Relaxed point defects in AgNa3Y4Se2S6 (R-3m)

Each is one defect in a periodic cell, named by the atoms that it adds and removes. Nearby atoms may have rearranged, and its site needn't be the most stable one. Unless it was free, the lattice is the bulk crystal's, which may come from another functional.

One interstitial Y atom (Ag4Na12S24Se8Y17, charge +2, atomic moments summing to 0.6 μB), loosely relaxed in r2SCAN:
65
Lattice="-8.028 -4.635 6.614 0 9.27 6.614 -8.028 4.635 -6.614" pbc="T T T"
S -5.996 3.574 -4.847
S -7.927 6.928 -4.846
S -9.876 3.569 -4.699
Y -7.942 2.334 -3.212
Y -11.975 2.359 -3.242
Y -9.973 5.858 -3.214
Se -7.926 4.69 -1.653
Na -11.85 0.034 0.048
Na -9.942 3.523 0.036
Na -5.945 3.543 0.047
Na -13.923 3.615 0.045
Na -7.929 6.982 0.048
Y -15.78 0.16 0.053
Na -4.516 0.152 0.065
Na -10.169 9.905 0.072
Ag -8.253 0.116 0.158
Ag -12.077 6.716 0.165
Se -3.919 2.321 1.685
Se -11.958 2.364 1.707
Se -7.975 9.35 1.685
S -9.953 -1.113 1.821
S -7.934 2.335 1.83
S -13.964 5.838 1.82
S -1.908 5.81 1.811
S -9.972 5.863 1.828
S -5.921 5.851 1.818
S -3.95 9.35 1.81
S -5.958 -1.138 1.885
S -12 9.317 1.891
Y -11.942 -2.281 3.323
Y -7.961 -2.264 3.291
Y -9.939 1.218 3.33
Y -3.946 4.634 3.261
Y -15.971 4.705 3.323
Y -11.939 4.685 3.331
Y -7.924 4.695 3.324
Y -13.967 8.133 3.298
Y -5.989 8.169 3.265
Y -13.915 1.234 3.397
Y -5.942 1.216 3.371
Y -9.946 8.145 3.363
S -11.957 0.022 4.834
S -13.985 3.534 4.833
S -9.948 3.523 4.84
S -5.909 3.522 4.832
S -1.9 3.51 4.764
S -7.933 7.023 4.829
S -5.94 10.5 4.767
S -3.927 0.051 4.859
Se -4.029 6.94 4.914
S -9.948 10.47 4.856
Se -7.952 0.022 4.964
Se -11.979 7 4.966
Ag -11.947 2.371 6.237
Ag -2.142 8.016 6.162
Na -9.994 -1.062 6.628
Na -7.941 2.355 6.621
Na -13.945 5.78 6.631
Na -9.954 5.845 6.622
Na -5.993 5.812 6.626
Se -7.944 4.68 8.303
Y -9.996 3.499 9.777
S -7.934 2.43 11.488
S -9.89 5.808 11.486
S -5.977 5.816 11.524

S in place of one Na atom (Ag4Na11S25Se8Y16, charge +1), loosely relaxed in r2SCAN:
64
Lattice="-8.028 -4.635 6.614 0 9.27 6.614 -8.028 4.635 -6.614" pbc="T T T"
S -6.602 3.884 -5.214
S -9.969 3.492 -4.798
S -7.989 6.971 -4.72
Y -10.028 5.808 -3.287
Y -8.095 2.272 -3.203
Y -6.062 5.839 -3.129
Se -8.033 4.615 -1.62
Na -4.083 0.017 -0.006
Na -14.023 3.424 -0.006
Na -10.034 3.429 -0.012
Na -6.004 3.415 0.004
Na -8.078 6.946 0.038
Ag -4.008 6.983 0.346
S -12.639 -0.342 1.183
Se -12.081 1.939 1.556
Se -3.991 2.319 1.686
Se -8.019 9.315 1.672
S -5.966 -1.143 1.824
S -8.021 2.312 1.849
S -10.077 5.739 1.819
S -6.003 5.822 1.789
S -2.007 5.812 1.765
S -12.009 9.246 1.776
S -3.975 9.341 1.754
S -9.785 -1.178 1.863
S -13.985 5.748 1.851
Y -11.867 -2.265 3.288
Y -4.02 -2.315 3.317
Y -5.978 1.141 3.317
Y -8.029 4.622 3.297
Y -4.003 4.646 3.294
Y -14.002 8.124 3.311
Y -10.029 8.094 3.282
Y -5.987 8.161 3.258
Y -7.883 -2.344 3.36
Y -9.918 1.115 3.38
Y -12.029 4.713 3.41
S -5.93 10.538 4.641
S -12.021 -0.004 4.792
S -3.976 -0.002 4.816
S -10.056 3.437 4.79
S -14.021 3.485 4.838
S -5.997 3.489 4.801
S -2.011 3.49 4.82
S -7.984 6.985 4.771
S -10.021 10.417 4.793
Se -3.993 6.996 4.89
Se -7.966 -0.018 4.994
Se -12.011 6.964 4.972
Ag -0.458 9.081 6.306
Ag -8.719 8.928 6.383
Ag -4.019 2.803 6.467
Na -9.993 -1.172 6.647
Na -7.928 2.307 6.635
Na -14.049 5.73 6.552
Na -9.975 5.753 6.593
Na -1.987 5.823 6.591
Na -6.013 5.872 6.606
Se -7.977 4.635 8.292
Y -8.023 0.004 9.907
Y -9.999 3.47 9.866
S -8.019 2.317 11.379
S -9.999 5.812 11.406
S -5.956 5.768 11.393

S in place of one Na atom (Ag4Na11S25Se8Y16, charge +3), loosely relaxed in r2SCAN:
64
Lattice="-8.028 -4.635 6.614 0 9.27 6.614 -8.028 4.635 -6.614" pbc="T T T"
S -9.991 3.451 -4.788
S -8.006 6.934 -4.82
Y -11.939 2.325 -3.309
Y -10.019 5.809 -3.282
Se -7.957 4.608 -1.735
Na -6.06 10.262 -0.072
Na -9.977 3.478 0.015
Na -5.971 3.482 -0.017
Na -2.052 3.539 -0.008
Na -8.036 6.945 0.013
Na -14.045 3.545 0.05
Ag -0.593 0.314 0.172
Ag -4.011 6.975 0.324
Ag -7.996 0.011 0.401
Se -12.013 2.281 1.633
S -10.046 -1.121 1.734
Se -3.992 2.297 1.687
Se -8.016 9.309 1.685
S -7.998 2.309 1.816
S -13.998 5.772 1.79
S -6.008 5.793 1.786
S -2.001 5.785 1.778
S -3.983 9.294 1.772
S -5.996 -1.218 1.885
S -10.092 5.832 1.876
S -12.044 9.275 1.879
Y -12.037 4.536 3.234
Y -10.011 1.176 3.318
Y -5.992 1.171 3.336
Y -4.016 4.637 3.302
Y -8.02 4.663 3.335
Y -9.974 8.137 3.295
Y -5.986 8.103 3.287
Y -14.022 1.248 3.352
Y -8.149 11.484 3.447
S -12.053 -0.008 4.727
S -5.982 10.488 4.693
S -3.987 -0.029 4.826
S -14.002 3.473 4.798
S -10.079 3.489 4.804
S -6.002 3.474 4.822
S -1.994 3.477 4.812
S -8.003 7.001 4.808
Se -8.013 -0.056 4.923
Se -3.984 6.965 4.925
S -10.031 10.399 4.867
Se -12.063 7.157 5.14
S -13.863 10.138 5.186
Ag -3.997 2.318 6.215
S -12.64 9.061 6.459
Na -8.041 2.319 6.589
Na -9.959 5.764 6.592
Na -5.962 5.798 6.603
Na -1.992 5.798 6.6
Na -4.093 9.277 6.6
S -13.839 8.283 7.947
Se -7.989 4.667 8.3
Y -6.045 3.382 9.775
Y -8.161 7.057 9.76
Y -8.023 0.008 9.92
Y -10.014 3.436 9.894
Y -11.954 6.934 9.925
S -7.986 2.328 11.369
S -9.977 5.798 11.385

S in place of one Na atom (Ag4Na11S25Se8Y16, charge -1), loosely relaxed in r2SCAN:
64
Lattice="-8.028 -4.635 6.614 0 9.27 6.614 -8.028 4.635 -6.614" pbc="T T T"
S -10.044 3.517 -4.796
S -6.024 3.471 -4.825
S -8.016 6.989 -4.845
Y -7.992 2.362 -3.365
S -9.907 1.388 -1.825
Se -8 4.699 -1.715
Ag -4.495 6.708 -0.128
Na -4.008 0.028 0.011
Na -6.061 3.437 -0.031
Na -10.024 3.576 -0.026
Na -8.084 6.988 0.01
Ag -15.446 0.265 0.114
Ag -12.045 6.594 0.117
Na -6.082 10.346 0.101
Na -10.046 10.392 0.06
Ag -8.803 0.335 0.159
Se -12.033 2.222 1.532
Se -4.006 2.377 1.671
S -10.009 -1.168 1.806
S -5.991 -1.11 1.826
S -8.02 2.355 1.779
S -6.01 5.83 1.82
S -14.025 5.87 1.831
S -10.048 5.893 1.813
Se -8.097 9.221 1.789
S -1.984 5.836 1.856
S -12.018 9.249 1.899
S -3.99 9.219 1.876
Y -12.03 4.512 3.07
Y -14.031 1.15 3.229
Y -8.02 -2.254 3.291
Y -4.011 -2.278 3.318
Y -10.038 1.17 3.256
Y -6.019 1.199 3.286
Y -1.983 1.192 3.27
Y -16.05 4.664 3.324
Y -8.053 4.675 3.325
Y -3.994 4.674 3.325
Y -6.027 8.147 3.376
Y -1.981 8.132 3.387
Y -13.963 8.156 3.509
Y -10.139 8.167 3.6
S -14.009 3.45 4.744
S -10.07 3.472 4.726
S -6.11 -3.249 4.806
S -12.035 0.036 4.784
S -3.998 0.103 4.809
S -6.018 3.507 4.785
S -1.999 3.488 4.792
S -6.003 10.469 4.781
Se -8.038 0.082 4.915
S -8.008 6.946 4.865
Se -3.999 6.956 4.988
Se -11.84 6.345 5.173
S -12.206 8.502 5.429
Na -10.019 -1.135 6.593
Na -6.019 -1.082 6.586
Na -8.065 2.377 6.619
Na -5.975 5.769 6.669
Na -9.786 5.742 6.792
Se -7.927 4.599 8.417
Y -12.035 6.942 9.892
S -10.023 5.839 11.406
S -7.976 2.304 11.486

S in place of one Na atom (Ag4Na11S25Se8Y16, charge -3), loosely relaxed in r2SCAN:
64
Lattice="-8.028 -4.635 6.614 0 9.27 6.614 -8.028 4.635 -6.614" pbc="T T T"
S -8.059 6.958 -4.821
S -10.121 3.446 -4.74
Y -10.038 5.75 -3.317
Y -8.033 9.291 -3.281
Y -12.04 2.12 -2.949
S -9.563 1.436 -1.798
Se -7.981 4.671 -1.746
Na -6.027 3.449 -0.054
Na -9.975 3.539 0.013
Na -8.028 6.943 0.007
Na -10.135 10.349 0.118
Na -6.139 10.383 0.053
Ag -15.318 0.267 0.21
Ag -8.732 0.256 0.212
Ag -12.042 6.544 0.211
Se -12.044 2.219 1.554
S -13.965 -1.168 1.738
S -10.119 -1.164 1.733
Se -4.013 2.32 1.672
S -7.997 2.325 1.794
S -14.074 5.847 1.83
S -10.01 5.851 1.831
Se -8.106 9.178 1.754
S -4.014 9.168 1.848
S -5.94 -1.186 1.869
S -6.035 5.785 1.862
S -1.994 5.785 1.86
S -12.042 9.194 1.898
Y -12.041 4.561 3.083
Y -7.961 11.649 3.093
Y -14.015 1.142 3.232
Y -10.07 1.142 3.229
Y -6.018 1.115 3.295
Y -4.013 4.636 3.314
Y -8.025 4.654 3.333
Y -6.072 8.101 3.374
Y -1.955 8.101 3.374
Y -13.893 8.204 3.732
Y -10.19 8.203 3.734
S -12.042 -0.018 4.733
S -14.079 3.388 4.744
S -10.004 3.388 4.744
S -5.976 10.44 4.734
S -6.49 -3.193 4.807
S -6.008 3.443 4.786
S -2.019 3.441 4.787
Se -8.075 0.036 4.865
S -4.015 0.064 4.886
S -8.01 6.908 4.899
Se -12.043 6.377 5.004
Se -4.013 6.925 4.963
S -12.042 9.288 5.301
Ag -12.042 3.235 6.308
Na -10.026 -1.185 6.558
Na -6.081 -1.093 6.623
Na -8.027 2.307 6.621
Na -4.014 9.255 6.623
Na -9.921 5.749 6.667
Na -5.92 5.713 6.731
Se -7.951 4.544 8.367
Y -8.1 7.017 9.703
Y -12.039 6.925 9.894
S -10.075 5.803 11.35
S -8.044 2.276 11.512

S in place of one Na atom (Ag4Na11S25Se8Y16, charge +2, atomic moments summing to 0.7 μB), loosely relaxed in r2SCAN:
64
Lattice="-8.028 -4.635 6.614 0 9.27 6.614 -8.028 4.635 -6.614" pbc="T T T"
S -10.018 3.447 -4.778
S -8.008 6.943 -4.808
Y -10.013 5.798 -3.27
Se -7.958 4.607 -1.726
Na -4.112 0.013 -0.015
Na -9.98 3.474 0.016
Na -5.976 3.479 -0.017
Na -8.027 6.947 0.01
Na -10.028 10.428 -0.005
Na -14.041 3.54 0.053
Ag -0.646 0.332 0.176
Ag -8.005 -0.017 0.312
Ag -3.994 6.971 0.309
S -13.965 -0.929 1.413
S -10.04 -1.14 1.739
Se -11.999 2.326 1.671
Se -3.98 2.297 1.69
Se -8.008 9.31 1.678
S -7.98 2.285 1.796
S -14.012 5.765 1.769
S -10.01 5.796 1.796
S -5.982 5.787 1.783
S -2.001 5.784 1.785
S -3.973 9.296 1.767
S -5.993 -1.219 1.879
S -12.041 9.279 1.863
Y -14.019 7.979 3.226
Y -10.009 1.181 3.305
Y -5.993 1.158 3.333
Y -11.996 4.627 3.289
Y -8 4.645 3.315
Y -4.006 4.641 3.313
Y -16.033 4.652 3.314
Y -10.006 8.082 3.298
Y -5.984 8.105 3.27
Y -11.958 11.564 3.329
Y -14.008 1.267 3.375
Y -8.149 11.489 3.432
S -12.038 -0.011 4.731
S -5.983 10.489 4.69
S -3.989 -0.033 4.822
S -14.01 3.482 4.813
S -10.02 3.458 4.797
S -5.985 3.458 4.817
S -1.992 3.47 4.812
S -7.973 6.989 4.798
Se -8.009 -0.051 4.923
Se -11.998 6.925 4.925
Se -3.984 6.972 4.925
S -10.026 10.39 4.858
S -13.971 10.188 5.169
Ag -3.981 2.294 6.302
Na -14.035 5.708 6.536
Na -10.08 -1.087 6.601
Na -8.02 2.322 6.601
Na -9.974 5.762 6.563
Na -5.986 5.801 6.598
S -12.803 9.258 6.594
Se -7.967 4.661 8.324
Y -8.149 7.046 9.78
Y -10.001 3.44 9.895
Y -11.978 6.955 9.887
S -8.003 2.322 11.382
S -10.009 5.811 11.375

S in place of one Na atom (Ag4Na11S25Se8Y16, charge -2, atomic moments summing to 0.7 μB), loosely relaxed in r2SCAN:
64
Lattice="-8.028 -4.635 6.614 0 9.27 6.614 -8.028 4.635 -6.614" pbc="T T T"
S -5.99 3.458 -4.866
S -8.055 6.97 -4.833
S -10.108 3.453 -4.747
Y -8.031 9.291 -3.286
Y -12.042 2.195 -3.097
S -9.731 1.409 -1.795
Se -7.991 4.68 -1.736
Na -4.014 0.005 0.008
Na -5.996 3.512 -0.05
Na -9.983 3.557 0
Na -8.029 6.95 0.015
Na -10.093 10.365 0.089
Na -6.158 10.369 0.077
Ag -15.391 0.282 0.193
Ag -8.691 0.283 0.195
Ag -12.041 6.52 0.17
Se -12.041 2.222 1.53
S -10.066 -1.177 1.747
Se -4.014 2.341 1.671
S -8.001 2.334 1.783
S -14.056 5.86 1.83
S -10.026 5.861 1.829
Se -8.108 9.192 1.776
S -4.013 9.183 1.847
S -5.948 -1.181 1.865
S -6.033 5.802 1.867
S -1.993 5.803 1.865
S -12.042 9.214 1.904
Y -12.041 4.542 3.089
Y -14.021 1.137 3.219
Y -10.062 1.137 3.22
Y -7.978 11.637 3.178
Y -6.018 1.14 3.289
Y -2.009 1.141 3.289
Y -4.012 4.648 3.325
Y -8.024 4.655 3.328
Y -6.06 8.104 3.383
Y -1.967 8.104 3.384
Y -13.921 8.163 3.649
Y -10.161 8.163 3.649
S -12.042 -0.002 4.725
S -14.058 3.401 4.74
S -10.023 3.402 4.74
S -6.324 -3.225 4.817
S -6.017 3.456 4.789
S -2.007 3.454 4.79
S -5.993 10.448 4.754
Se -8.063 0.045 4.878
S -4.013 0.059 4.852
S -8.023 6.92 4.893
Se -12.041 6.391 5.045
Se -4.014 6.933 4.981
S -12.043 8.903 5.391
Ag -12.041 3.144 6.349
Na -10.061 -1.124 6.565
Na -6.071 -1.078 6.615
Na -8.025 2.315 6.629
Na -9.897 5.734 6.692
Na -5.963 5.73 6.704
Se -7.949 4.557 8.391
Y -8.078 7.004 9.792
Y -12.04 6.942 9.888
S -10.061 5.813 11.371
S -8.031 2.285 11.507

S in place of one Y atom (Ag4Na12S25Se8Y15, charge +1), relaxed in r2SCAN:
64
Lattice="-8.028 -4.635 6.614 0 9.27 6.614 -8.028 4.635 -6.614" pbc="T T T"
S -10.064 3.461 -4.758
S -6.037 3.452 -4.797
S -8.046 6.943 -4.798
Y -12.058 2.312 -3.277
Y -6.037 5.778 -3.28
Se -8.058 4.607 -1.677
Ag -8.05 0.714 -0.165
Na -3.956 -0.008 0.017
Na -6.067 3.443 0.009
Na -8.187 6.93 -0.017
Na -10.028 10.458 0.015
Na -10.007 3.488 0.092
Ag -15.465 0.317 0.2
Ag -12.026 6.216 0.232
Se -12.082 2.304 1.685
Se -4.038 2.349 1.69
Se -8.013 9.226 1.692
S -10.044 -1.168 1.814
S -6.014 -1.196 1.806
S -8.049 2.268 1.779
S -14.082 5.796 1.799
S -10.088 5.798 1.783
S -2.053 5.808 1.797
S -4.018 9.234 1.808
S -12.075 9.295 1.827
S -6.214 5.676 1.993
Y -6.107 1.097 3.16
Y -10.133 8.065 3.169
Y -11.997 -2.308 3.295
Y -2.024 1.142 3.3
Y -10.022 1.2 3.303
Y -11.985 4.62 3.327
Y -3.868 4.643 3.319
Y -5.937 8.219 3.303
Y -8.064 11.577 3.289
S -7.529 4.922 3.476
S -6.243 3.746 4.663
S -7.903 6.612 4.667
S -12.076 -0.031 4.834
S -4.083 0.068 4.792
S -14.09 3.455 4.832
S -10.06 3.463 4.809
S -2.032 3.464 4.799
S -10.02 10.334 4.789
S -6.033 10.405 4.818
Se -8.019 0.016 4.925
Se -4.023 6.949 4.929
Se -12.027 6.953 4.931
Ag -11.99 2.347 5.99
Na -10.033 -1.174 6.598
Na -6.049 -1.154 6.608
Na -8.177 2.325 6.606
Na -10.101 5.672 6.612
Na -14.059 5.794 6.599
Na -11.959 9.243 6.643
Na -5.942 5.831 6.733
Se -8.026 4.633 8.284
Y -8.031 0.013 9.923
Y -6.043 3.46 9.933
Y -8.065 6.956 9.908
Y -10.008 3.485 9.95
S -8.026 2.304 11.413
S -10.037 5.793 11.409
S -6.05 5.784 11.432

S in place of one Y atom (Ag4Na12S25Se8Y15, charge -1), relaxed in r2SCAN:
64
Lattice="-8.028 -4.635 6.614 0 9.27 6.614 -8.028 4.635 -6.614" pbc="T T T"
S -10 3.501 -4.775
S -6.023 3.463 -4.787
S -8.015 6.955 -4.792
Y -8.01 2.314 -3.268
Y -10.019 5.835 -3.261
S -9.894 8.116 -1.793
Se -7.996 4.64 -1.666
Na -10.09 3.581 -0.034
Na -5.938 3.602 0.026
Na -10.051 10.337 0.033
Na -4.109 0.029 0.059
Na -2.018 3.547 0.06
Na -8.055 6.871 0.112
Ag -4.766 7.258 0.243
Ag -12.017 7.052 0.328
Se -12.037 2.294 1.638
S -10.197 5.94 1.647
Se -4.027 2.345 1.723
Se -7.984 9.275 1.703
S -10.031 -1.206 1.783
S -8.13 2.277 1.778
S -14.102 5.818 1.831
S -3.984 9.261 1.805
S -6.058 -1.048 1.858
S -5.903 5.762 1.872
S -1.952 5.807 1.871
S -12.027 9.356 1.898
Y -12.031 4.723 3.113
Y -7.988 -2.285 3.304
Y -4.052 -2.254 3.312
Y -10.126 0.987 3.268
Y -14.064 1.15 3.274
S -8.199 3.699 3.336
Y -16.038 4.632 3.318
Y -9.993 8.059 3.302
Y -14.015 8.15 3.308
Y -4.03 11.556 3.291
Y -3.97 4.637 3.41
Y -6.047 8.003 3.353
Y -6.014 1.298 3.469
S -9.893 3.425 4.567
S -12.056 -0.026 4.774
S -3.994 -0.002 4.789
S -13.903 3.484 4.766
S -8.027 6.967 4.831
S -6 10.446 4.841
S -10.031 10.462 4.828
Se -8.071 0.04 4.947
Se -12.023 6.909 4.918
Se -3.957 7.003 4.988
S -5.513 3.324 5.178
Ag -8.028 9.197 6.001
Ag -0.643 8.94 6.431
Na -6.04 -1.158 6.599
Na -7.919 2.375 6.599
Na -14.036 5.843 6.631
Na -9.943 5.837 6.564
Na -6.026 5.765 6.561
Na -12.076 9.258 6.57
Se -8.01 4.659 8.301
Y -10.008 3.47 9.917
S -7.987 2.346 11.449
S -10.022 5.822 11.421
S -6.025 5.812 11.411

S in place of one Y atom (Ag4Na12S25Se8Y15, charge -3), loosely relaxed in r2SCAN:
64
Lattice="-8.028 -4.635 6.614 0 9.27 6.614 -8.028 4.635 -6.614" pbc="T T T"
S -9.991 3.5 -4.876
S -6.015 3.509 -4.871
S -8.001 6.94 -4.874
Se -8.012 4.636 -1.73
Na -8.026 6.883 0.05
Ag -16.003 0.031 0.057
Na -9.917 3.53 0.087
Na -6.078 3.509 0.055
Ag -3.997 6.948 0.817
S -7.986 1.952 1.562
Se -12.018 2.33 1.618
Se -3.991 2.334 1.636
S -10.316 6.013 1.553
Se -7.994 9.281 1.63
S -5.985 -1.195 1.84
S -5.979 5.813 1.826
S -1.934 5.804 1.837
S -12.059 9.322 1.841
S -3.964 9.316 1.839
S -10.021 -1.163 1.861
S -14.044 5.808 1.861
Y -9.993 8.066 3.249
Y -12.013 -2.286 3.283
Y -8.001 -2.276 3.295
Y -14.015 1.179 3.294
Y -6.046 1.215 3.258
Y -1.985 1.165 3.268
Y -9.987 1.265 3.31
Y -16.012 4.636 3.288
Y -11.931 4.648 3.263
Y -4.051 4.626 3.308
Y -14.005 8.122 3.306
Y -6.048 8.075 3.31
Y -8.005 11.598 3.265
S -9.308 3.809 4.321
S -12.083 -0.079 4.744
S -3.968 -0.019 4.712
S -14.137 3.469 4.749
S -1.938 3.476 4.722
S -10.031 10.476 4.705
S -5.979 10.48 4.719
S -5.724 3.33 4.93
Se -11.992 6.942 4.938
Se -3.989 6.962 4.931
S -8.01 7.284 4.927
Se -8.016 0.035 4.951
S -11.046 2.984 5.145
Ag -3.891 2.31 6.414
Ag -7.944 9.421 6.37
Na -6.08 5.771 6.511
Na -9.861 5.928 6.539
Na -10.052 -1.123 6.569
Na -5.957 -1.084 6.582
Na -7.797 2.385 6.558
Na -2.014 5.747 6.591
Na -14 5.754 6.571
Na -11.927 9.282 6.587
Na -4.049 9.285 6.591
Se -8.015 4.641 8.296
Y -9.997 3.497 9.943
Y -4.002 6.965 9.894
S -7.997 2.354 11.431
S -9.978 5.794 11.431
S -6.026 5.788 11.439

S in place of one Y atom (Ag4Na12S25Se8Y15, charge -5), relaxed in r2SCAN:
64
Lattice="-8.028 -4.635 6.614 0 9.27 6.614 -8.028 4.635 -6.614" pbc="T T T"
S -9.982 3.507 -4.81
S -6.026 3.489 -4.834
S -8.02 6.941 -4.836
Y -11.997 2.342 -3.257
Y -8 2.318 -3.288
Y -10.016 5.809 -3.289
Se -8.014 4.638 -1.682
Na -11.851 -0.015 0.025
Na -4.019 0.022 0.014
Na -13.972 3.637 0.024
Na -10.022 10.41 0.017
Ag -15.72 0.19 0.086
Na -6.092 3.47 0.091
Na -8.077 6.889 0.095
Ag -4.447 6.701 0.337
Na -9.777 3.644 0.418
S -7.878 1.663 1.4
S -10.538 6.259 1.387
Se -12.073 2.297 1.633
Se -3.963 2.345 1.655
Se -7.977 9.298 1.653
S -10.019 -1.181 1.863
S -5.931 -1.247 1.871
S -14.06 5.818 1.864
S -6.024 5.792 1.89
S -1.957 5.81 1.916
S -3.973 9.297 1.912
S -12.077 9.39 1.871
S -9.163 3.993 3.153
Y -10.005 8.062 3.247
Y -11.976 -2.29 3.301
Y -8.02 -2.254 3.288
Y -13.988 1.187 3.334
Y -6.042 1.206 3.253
Y -4.033 4.649 3.322
Y -16 4.67 3.307
Y -13.99 8.086 3.295
Y -6.015 8.086 3.323
Y -9.918 1.481 3.363
Y -11.715 4.577 3.354
S -12.067 -0.064 4.748
S -3.988 0.014 4.738
S -14.105 3.482 4.745
S -1.94 3.497 4.736
S -10.011 10.44 4.734
S -5.965 10.474 4.736
S -5.864 3.401 4.855
S -8.014 7.141 4.859
Se -7.99 0.04 4.953
Se -11.983 6.961 4.955
Se -3.982 6.968 4.977
S -10.803 3.025 5.49
Na -9.925 5.598 6.414
Na -8.11 2.483 6.455
Ag -4.239 2.508 6.465
Na -6.063 5.769 6.535
Ag -7.957 8.994 6.475
Na -10.036 -1.063 6.593
Na -13.957 5.706 6.564
Se -7.999 4.649 8.319
Y -10.01 3.49 9.939
S -7.984 2.374 11.455
S -9.956 5.797 11.458
S -6.029 5.788 11.457

S in place of one Y atom (Ag4Na12S25Se8Y15, charge -2, atomic moments summing to 0.8 μB), loosely relaxed in r2SCAN:
64
Lattice="-8.028 -4.635 6.614 0 9.27 6.614 -8.028 4.635 -6.614" pbc="T T T"
S -10.016 3.51 -4.778
S -6.041 3.507 -4.772
S -8.031 6.963 -4.782
Y -8.012 2.328 -3.27
Y -10.037 5.839 -3.264
Se -8.018 4.65 -1.658
Na -12.034 0.034 0.041
Na -14.03 3.522 0.036
Na -2.025 3.535 0.034
Na -10.06 3.597 0.038
Na -5.985 3.595 0.043
Na -10.075 10.364 0.016
Na -4.117 0.032 0.052
Na -8.013 6.886 0.12
Ag -4.081 7.051 0.111
Ag -12.004 7.02 0.163
S -8.018 1.805 1.374
Se -12.01 2.357 1.697
Se -4.029 2.355 1.709
S -10.293 5.948 1.682
S -5.739 5.954 1.664
Se -8.019 9.299 1.691
S -10.031 -1.138 1.847
S -6.005 -1.135 1.851
S -14.073 5.832 1.88
S -1.973 5.822 1.875
S -12.047 9.325 1.864
S -3.998 9.325 1.864
S -8.015 3.183 2.954
Y -4.056 -2.278 3.337
Y -12.022 -2.246 3.3
Y -8.011 -2.248 3.299
Y -14.03 1.191 3.324
Y -16.044 4.64 3.321
Y -10.005 8.076 3.313
Y -6.037 8.064 3.309
Y -14.035 8.161 3.328
Y -9.96 1.267 3.354
Y -6.089 1.27 3.368
Y -12.02 4.657 3.35
Y -4.034 4.669 3.355
S -12.038 0.027 4.79
S -4.005 0.023 4.792
S -14.085 3.488 4.824
S -1.958 3.498 4.815
S -8.019 6.959 4.786
S -10.047 10.469 4.81
S -5.993 10.458 4.802
Se -8.025 0.004 4.992
Se -12.043 6.994 4.973
Se -3.991 7.004 4.977
S -10.421 3.335 5.124
S -5.608 3.333 5.134
Ag -8.036 9.162 5.965
Ag -0.584 8.98 6.46
Na -8.019 2.419 6.557
Na -14.036 5.825 6.648
Na -9.988 5.806 6.574
Na -6.064 5.799 6.568
Se -8.021 4.67 8.322
Y -10.034 3.506 9.924
S -10.021 5.835 11.446
S -6.034 5.826 11.437
S -8.018 2.354 11.458

S in place of one Y atom (Ag4Na12S25Se8Y15, charge -4, atomic moments summing to 0.7 μB), loosely relaxed in r2SCAN:
64
Lattice="-8.028 -4.635 6.614 0 9.27 6.614 -8.028 4.635 -6.614" pbc="T T T"
S -9.981 3.503 -4.824
S -6.023 3.495 -4.836
S -8.006 6.94 -4.842
Y -12.007 2.337 -3.292
Y -8.009 2.317 -3.296
Y -10.017 5.804 -3.305
Se -8.007 4.643 -1.689
Na -11.892 -0.008 0.013
Na -4.019 0.023 -0.004
Na -13.977 3.612 0.012
Na -10.016 10.411 0.007
Ag -15.731 0.178 0.073
Na -6.067 3.484 0.07
Na -8.044 6.903 0.072
Na -9.842 3.592 0.286
Ag -4.326 6.766 0.383
S -7.929 1.785 1.457
S -10.446 6.147 1.459
Se -12.06 2.304 1.627
Se -3.964 2.343 1.649
Se -7.984 9.294 1.657
S -10.028 -1.161 1.861
S -5.956 -1.225 1.851
S -14.037 5.802 1.863
S -6.004 5.797 1.868
S -1.968 5.809 1.881
S -3.988 9.286 1.885
S -12.071 9.355 1.858
Y -11.989 -2.29 3.302
Y -8.018 -2.271 3.28
Y -13.999 1.187 3.315
Y -6.027 1.206 3.256
Y -9.958 1.387 3.335
Y -11.81 4.586 3.332
Y -4.037 4.639 3.33
Y -16.004 4.664 3.299
Y -14.009 8.095 3.289
Y -10 8.079 3.262
Y -6.037 8.074 3.34
S -9.194 3.957 3.489
S -3.978 -0.005 4.732
S -1.93 3.49 4.736
S -10.028 10.461 4.736
S -5.967 10.475 4.74
S -12.056 -0.045 4.759
S -14.086 3.484 4.755
Se -7.996 0.036 4.936
S -5.807 3.359 4.894
Se -11.999 6.956 4.941
S -8.031 7.188 4.903
Se -3.983 6.963 4.97
S -10.727 3.079 5.406
Na -8.086 2.469 6.429
Ag -4.137 2.426 6.489
Na -9.974 5.659 6.47
Na -6.067 5.772 6.536
Ag -7.981 9.106 6.488
Na -10.038 -1.071 6.572
Na -13.97 5.729 6.595
Se -8.012 4.644 8.299
Y -10.014 3.485 9.934
S -7.993 2.363 11.441
S -9.972 5.798 11.44
S -6.036 5.786 11.443
